Relaxed structures from a DFT study of the Al vacancy on Al-terminated D023 Al3Zr(110)

They can include metastable forms and reference structures, such as a clean host or a free molecule. Learned potentials proposed many of the starting structures, and made any amorphous part.

A slab (Al71Zr24), relaxed in r2SCAN with the first 48 atoms held:
95
Lattice="8.4887 -8.6122 0 8.4887 8.6122 0 0 0 25" pbc="T T F"
Al 8.489 -6.45 6.5
Al 5.659 -2.162 6.5
Al 11.318 -2.162 6.5
Zr 2.83 -2.045 6.5
Zr 8.489 -2.045 6.5
Zr 14.148 -2.045 6.5
Zr 2.83 2.045 6.5
Zr 8.489 2.045 6.5
Zr 14.148 2.045 6.5
Al 5.659 2.162 6.5
Al 11.318 2.162 6.5
Al 8.489 6.45 6.5
Al 4.244 -4.306 7.915
Al 7.074 -4.306 7.915
Al 9.903 -4.306 7.915
Al 1.415 0 7.915
Al 4.244 0 7.915
Al 7.074 0 7.915
Al 9.903 0 7.915
Al 12.733 0 7.915
Al 15.563 0 7.915
Al 4.244 4.306 7.915
Al 7.074 4.306 7.915
Al 9.903 4.306 7.915
Zr 8.489 -6.567 9.33
Al 2.83 -2.162 9.33
Al 8.489 -2.162 9.33
Al 14.148 -2.162 9.33
Zr 5.659 -2.045 9.33
Zr 11.318 -2.045 9.33
Zr 5.659 2.045 9.33
Zr 11.318 2.045 9.33
Al 2.83 2.162 9.33
Al 8.489 2.162 9.33
Al 14.148 2.162 9.33
Zr 8.489 6.567 9.33
Al 4.244 -4.306 10.744
Al 7.074 -4.306 10.744
Al 9.903 -4.306 10.744
Al 1.415 0 10.744
Al 4.244 0 10.744
Al 7.074 0 10.744
Al 9.903 0 10.744
Al 12.733 0 10.744
Al 15.563 0 10.744
Al 4.244 4.306 10.744
Al 7.074 4.306 10.744
Al 9.903 4.306 10.744
Al 8.483 -6.453 12.152
Al 11.319 -2.152 12.152
Al 5.659 -2.138 12.175
Zr 2.825 -2.002 12.181
Zr 8.491 -2.016 12.179
Zr 14.143 -2.021 12.182
Zr 2.825 2.002 12.181
Zr 8.491 2.017 12.179
Zr 14.143 2.021 12.182
Al 5.659 2.138 12.175
Al 11.319 2.153 12.152
Al 8.483 6.454 12.152
Al 4.265 -4.297 13.494
Al 7.078 -4.293 13.503
Al 9.92 -4.32 13.489
Al 4.265 4.297 13.494
Al 7.079 4.294 13.503
Al 9.92 4.32 13.489
Al 1.376 0 13.585
Al 9.902 0 13.636
Al 12.74 0 13.636
Al 15.536 0 13.635
Al 4.195 0 13.737
Al 7.087 0 13.653
Zr 8.468 -6.539 14.962
Zr 11.331 -2.08 14.958
Zr 5.671 -2.02 15.012
Zr 5.671 2.021 15.012
Zr 11.331 2.081 14.958
Zr 8.468 6.54 14.962
Al 2.798 -2.063 15.235
Al 2.798 2.063 15.235
Al 8.504 -2.059 15.294
Al 14.138 -2.092 15.312
Al 8.504 2.06 15.294
Al 14.138 2.092 15.313
Al 4.222 -4.261 16.147
Al 7.056 -4.276 16.138
Al 9.883 -4.284 16.138
Al 4.222 4.262 16.148
Al 7.055 4.277 16.138
Al 9.883 4.285 16.138
Al 1.274 0 16.336
Al 9.915 0 16.405
Al 12.746 0 16.413
Al 15.504 0 16.432
Al 7.168 0 16.454

A slab (Al71Zr24), relaxed in r2SCAN with the first 48 atoms held:
95
Lattice="8.4887 -8.6122 0 8.4887 8.6122 0 0 0 25" pbc="T T F"
Al 8.489 -6.45 6.5
Al 5.659 -2.162 6.5
Al 11.318 -2.162 6.5
Zr 2.83 -2.045 6.5
Zr 8.489 -2.045 6.5
Zr 14.148 -2.045 6.5
Zr 2.83 2.045 6.5
Zr 8.489 2.045 6.5
Zr 14.148 2.045 6.5
Al 5.659 2.162 6.5
Al 11.318 2.162 6.5
Al 8.489 6.45 6.5
Al 4.244 -4.306 7.915
Al 7.074 -4.306 7.915
Al 9.903 -4.306 7.915
Al 1.415 0 7.915
Al 4.244 0 7.915
Al 7.074 0 7.915
Al 9.903 0 7.915
Al 12.733 0 7.915
Al 15.563 0 7.915
Al 4.244 4.306 7.915
Al 7.074 4.306 7.915
Al 9.903 4.306 7.915
Zr 8.489 -6.567 9.33
Al 2.83 -2.162 9.33
Al 8.489 -2.162 9.33
Al 14.148 -2.162 9.33
Zr 5.659 -2.045 9.33
Zr 11.318 -2.045 9.33
Zr 5.659 2.045 9.33
Zr 11.318 2.045 9.33
Al 2.83 2.162 9.33
Al 8.489 2.162 9.33
Al 14.148 2.162 9.33
Zr 8.489 6.567 9.33
Al 4.244 -4.306 10.744
Al 7.074 -4.306 10.744
Al 9.903 -4.306 10.744
Al 1.415 0 10.744
Al 4.244 0 10.744
Al 7.074 0 10.744
Al 9.903 0 10.744
Al 12.733 0 10.744
Al 15.563 0 10.744
Al 4.244 4.306 10.744
Al 7.074 4.306 10.744
Al 9.903 4.306 10.744
Al 8.483 -6.46 12.148
Al 8.495 6.46 12.148
Al 11.317 -2.169 12.171
Al 5.658 -2.14 12.155
Zr 2.833 -2.009 12.184
Zr 8.483 -2.012 12.181
Zr 14.152 -2.026 12.177
Zr 2.826 2.026 12.176
Zr 8.495 2.012 12.181
Zr 14.145 2.009 12.184
Al 11.32 2.141 12.155
Al 5.661 2.169 12.171
Al 4.245 -4.306 13.482
Al 7.074 -4.301 13.483
Al 9.896 -4.321 13.485
Al 7.082 4.321 13.486
Al 9.904 4.301 13.483
Al 1.438 0.019 13.637
Al 4.252 0.038 13.636
Al 7.082 0.021 13.64
Al 9.897 -0.021 13.64
Al 12.726 -0.038 13.636
Al 15.541 -0.018 13.637
Al 4.245 4.306 13.578
Zr 8.448 -6.569 14.951
Zr 11.29 -2.133 14.987
Zr 5.646 -2.037 14.959
Zr 11.332 2.037 14.959
Zr 5.689 2.133 14.987
Zr 8.531 6.569 14.951
Al 14.177 -2.216 15.258
Al 2.852 -2.013 15.332
Al 8.454 -2.05 15.307
Al 8.526 2.05 15.307
Al 14.127 2.014 15.331
Al 2.802 2.219 15.258
Al 4.245 -4.306 16.117
Al 7.009 -4.322 16.115
Al 9.728 -4.307 16.127
Al 7.25 4.307 16.127
Al 9.97 4.322 16.114
Al 12.771 -0.127 16.424
Al 15.532 -0.053 16.416
Al 7.072 0.028 16.42
Al 9.908 -0.028 16.42
Al 1.447 0.054 16.416
Al 4.209 0.128 16.424
